Relaxed crystal structures

ScTe3 (Cmcm), relaxed in r2SCAN+rVV10:
{"group": "Cmcm", "cell": {"a": 4.174, "b": 24.831, "c": 4.322}, "sites": [["Sc", "4c", 0, 0.1715, 0.25], ["Te", "4c", 0, 0.9247, 0.25], ["Te", "4c", 0, 0.5753, 0.25], ["Te", "4c", 0, 0.2925, 0.25]]}

ThAsTe2 (Cmcm), relaxed in r2SCAN+rVV10:
{"group": "Cmcm", "cell": {"a": 4.267, "b": 25.023, "c": 4.304}, "sites": [["Th", "4c", 0, 0.1796, 0.25], ["Te", "4c", 0, 0.9255, 0.25], ["Te", "4c", 0, 0.5743, 0.25], ["As", "4c", 0, 0.298, 0.25]]}

YScTe6 (Amm2), relaxed in r2SCAN+rVV10:
{"group": "Amm2", "cell": {"a": 4.34, "b": 4.226, "c": 25.295}, "sites": [["Sc", "2a", 0, 0, 0.1679], ["Y", "2b", 0.5, 0, 0.8266], ["Te", "2a", 0, 0, 0.2885], ["Te", "2b", 0.5, 0, 0.7019], ["Te", "2a", 0, 0, 0.9253], ["Te", "2a", 0, 0, 0.5735], ["Te", "2b", 0.5, 0, 0.0733], ["Te", "2b", 0.5, 0, 0.4257]]}

YScTe6 (Amm2), relaxed in PBEsol:
{"group": "Amm2", "cell": {"a": 4.251, "b": 4.239, "c": 25.085}, "sites": [["Sc", "2a", 0, 0, 0.1679], ["Y", "2b", 0.5, 0, 0.8271], ["Te", "2a", 0, 0, 0.2884], ["Te", "2b", 0.5, 0, 0.7025], ["Te", "2a", 0, 0, 0.9254], ["Te", "2a", 0, 0, 0.5743], ["Te", "2b", 0.5, 0, 0.0743], ["Te", "2b", 0.5, 0, 0.4254]]}

YScTe6 (Pmmn), relaxed in r2SCAN+rVV10:
{"group": "Pmmn", "origin": 2, "cell": {"a": 4.273, "b": 4.287, "c": 25.386}, "sites": [["Sc", "2a", 0.25, 0.25, 0.0764], ["Te", "2a", 0.25, 0.25, 0.9586], ["Te", "2b", 0.25, 0.75, 0.1708], ["Te", "2b", 0.25, 0.75, 0.8295], ["Y", "2b", 0.25, 0.75, 0.5813], ["Te", "2b", 0.25, 0.75, 0.4552], ["Te", "2a", 0.25, 0.25, 0.6811], ["Te", "2a", 0.25, 0.25, 0.3191]]}

LaScTe6 (Pmmn), relaxed in r2SCAN+rVV10:
{"group": "Pmmn", "origin": 2, "cell": {"a": 4.332, "b": 4.327, "c": 25.824}, "sites": [["Sc", "2a", 0.25, 0.25, 0.0748], ["Te", "2a", 0.25, 0.25, 0.9598], ["Te", "2b", 0.25, 0.75, 0.1665], ["Te", "2b", 0.25, 0.75, 0.8332], ["La", "2b", 0.25, 0.75, 0.585], ["Te", "2b", 0.25, 0.75, 0.4532], ["Te", "2a", 0.25, 0.25, 0.6874], ["Te", "2a", 0.25, 0.25, 0.3125]]}

NdScTe6 (Pmmn), relaxed in r2SCAN+rVV10:
{"group": "Pmmn", "origin": 2, "cell": {"a": 4.312, "b": 4.302, "c": 25.67}, "sites": [["Sc", "2a", 0.25, 0.25, 0.0754], ["Te", "2a", 0.25, 0.25, 0.9593], ["Te", "2b", 0.25, 0.75, 0.168], ["Te", "2b", 0.25, 0.75, 0.8317], ["Nd", "2b", 0.25, 0.75, 0.5839], ["Te", "2b", 0.25, 0.75, 0.4544], ["Te", "2a", 0.25, 0.25, 0.6848], ["Te", "2a", 0.25, 0.25, 0.3151]]}

NdScTe6 (C2/m), relaxed in r2SCAN+rVV10:
{"group": "C2/m", "cell": {"a": 25.707, "b": 4.284, "c": 8.632, "beta": 89.89}, "sites": [["Sc", "4i", 0.1723, 0, 0.1213], ["Nd", "4i", 0.1697, 0, 0.6238], ["Te", "4i", 0.2929, 0, 0.1123], ["Te", "4i", 0.2948, 0, 0.6409], ["Te", "4i", 0.9267, 0, 0.1224], ["Te", "4i", 0.9272, 0, 0.6289], ["Te", "4i", 0.5772, 0, 0.1241], ["Te", "4i", 0.5702, 0, 0.6246]]}

NdScTe6 (Pm), relaxed in r2SCAN+rVV10:
{"group": "Pm", "cell": {"a": 6.067, "b": 3.918, "c": 10.93, "beta": 96.95}, "sites": [["Sc", "1a", 0.288, 0, 0.66], ["Te", "1a", 0.7804, 0, 0.5802], ["Te", "1a", 0.4189, 0, 0.1715], ["Te", "1a", 0.8542, 0, 0.1308], ["Nd", "1b", 0.7196, 0.5, 0.3514], ["Te", "1b", 0.241, 0.5, 0.4591], ["Te", "1b", 0.5647, 0.5, 0.8196], ["Te", "1b", 0.1273, 0.5, 0.8485]]}
